Relaxed structures from a DFT study of interstitial H in amorphous Sn-Zn oxide (Sn:Zn = 1:2)

They can include metastable forms and reference structures, such as a clean host or a free molecule. Learned potentials proposed many of the starting structures, and made any amorphous part.

A periodic cell (O88Sn22Zn44), relaxed in r2SCAN:
154
Lattice="12.3162 0 0 0 12.3162 0 0 0 12.3162" pbc="T T T"
O 4.673 7.76 0.133
O 1.845 1.658 0.229
O 10.734 2.373 0.34
O 4.809 0.942 0.448
Zn 3.733 2.686 0.449
Zn 1.15 7.706 0.496
O 0.202 4.715 0.577
Zn 6.718 1.667 0.682
O 5.601 3.427 0.833
Sn 11.006 6.117 0.827
O 2.58 6.178 0.795
O 4.989 10.366 0.799
Zn 10.747 0.476 0.865
O 11.444 9.769 0.917
O 9.463 7.522 1.031
O 8.174 3.061 1.326
O 2.269 9.167 1.361
Sn 0.84 10.702 1.495
Sn 9.527 9.508 1.562
O 7.481 9.545 1.8
Sn 4.266 6.752 1.856
O 2.6 11.708 1.879
O 9.422 11.657 1.914
Zn 9.993 3.106 1.996
O 2.471 3.214 2.037
Sn 4.698 11.926 2.011
O 0.023 0.286 2.071
Zn 1.413 4.998 2.085
O 0.05 7.17 2.072
Sn 1.944 1.263 2.291
Sn 6.773 4.121 2.312
O 6.07 5.991 2.309
O 6.686 0.449 2.364
O 10.302 5.014 2.354
O 3.939 1.158 3.122
O 4.58 8.3 3.128
O 3.33 5.691 3.31
Zn 3.634 3.758 3.434
O 10.299 9.138 3.534
Sn 6.412 9.194 3.478
O 0.745 10.05 3.471
Sn 8.364 12.2 3.54
O 10.903 2.677 3.604
Zn 2.853 9.107 3.686
O 5.251 10.858 3.728
O 5.501 3.429 3.766
O 7.976 4.548 3.867
Sn 12.1 8.172 3.869
Zn 11.7 0.993 4.011
Zn 5.767 1.51 3.969
O 0.727 4.713 3.987
O 7.53 7.689 4.054
O 1.405 1.017 4.216
Sn 11.068 4.645 4.187
Zn 6.793 6 4.385
O 7.877 10.441 4.43
O 10.955 6.636 4.627
Zn 9.332 7.655 4.593
O 1.642 7.807 4.633
O 10.096 0.022 4.662
O 7.632 1.343 4.762
Zn 2.089 5.893 4.78
Zn 1.475 11.374 4.871
Zn 3.06 1.496 5.276
Zn 8.192 3.245 5.303
O 3.087 3.465 5.346
O 3.024 10.334 5.288
Zn 10.959 10.582 5.403
O 4.821 0.671 5.655
Zn 4.864 4.037 5.827
O 9.971 4.093 5.793
O 5.934 9.142 5.833
Sn 4.846 10.958 5.822
O 11.828 8.887 6.047
O 0.023 11.881 6.012
O 5.922 5.763 6.061
Sn 7.89 9.84 6.445
Zn 9.639 0.559 6.542
O 6.547 3.224 6.514
Zn 1.452 3.748 6.5
O 8.948 8.138 6.503
Zn 1.352 8.01 6.614
Zn 6.432 1.282 6.675
O 1.672 5.818 6.695
O 6.742 11.518 6.74
Zn 5.453 7.482 6.817
O 9.604 10.849 6.872
O 2.35 1.003 7.023
O 12.142 2.739 7.092
O 8.787 2.085 7.375
O 3.65 7.486 7.423
Sn 0.443 0.813 7.51
Zn 10.78 8.662 7.702
Sn 10.145 3.662 7.763
O 8.546 5.006 7.911
O 4.455 10.805 7.942
O 4.557 4.382 7.953
Sn 6.553 4.728 7.953
Zn 8.425 6.949 7.981
O 10.954 0.636 8.293
O 2.202 3.704 8.34
Sn 2.986 5.706 8.287
Zn 3.288 12.302 8.352
O 1.446 8.619 8.462
O 7.52 9.564 8.501
O 6.49 6.761 8.561
Zn 3.452 8.998 8.636
O 6.087 0.96 8.652
Sn 6.479 11.254 8.84
Zn 10.087 11.294 8.793
O 11.301 4.85 8.865
O 9.814 7.629 9.144
O 1.298 11.93 9.066
O 8.393 12.142 9.242
Sn 7.826 1.848 9.35
Zn 3.729 2.971 9.293
Zn 0.603 3.936 9.374
O 11.221 9.914 9.447
O 6.693 3.525 9.598
Zn 0.884 10.088 9.672
O 9.604 2.825 9.756
O 1.556 5.689 9.838
O 3.496 1.153 9.92
O 4.049 6.225 9.981
Zn 0.847 7.429 10.051
Zn 10.946 1.437 10.186
Zn 10.572 6.097 10.167
Zn 8.752 8.94 10.15
O 4.6 9.027 10.177
O 0.457 2.135 10.352
Sn 5.638 7.275 10.515
Sn 1.768 0.457 10.918
O 6.396 11.289 10.855
Zn 4.781 0.033 11.08
O 3.801 3.73 11.127
O 1.757 8.775 11.131
O 3.175 11.244 11.112
O 7.261 8.26 11.196
Zn 5.753 4.1 11.271
Zn 8.446 11.953 11.327
O 10.398 12.315 11.306
O 7.808 1.554 11.389
Zn 2.859 5.443 11.354
Zn 11.101 10.458 11.39
O 6.568 5.782 11.518
O 11.806 7.092 11.479
Zn 9.189 3.322 11.737
O 9.621 5.295 11.75
O 9.032 10.075 11.818
O 0.613 11.377 11.837
Sn 3.522 9.438 11.961
Zn 0.255 2.951 12.231
Zn 8.111 6.661 12.235
Zn 6.709 9.794 12.295
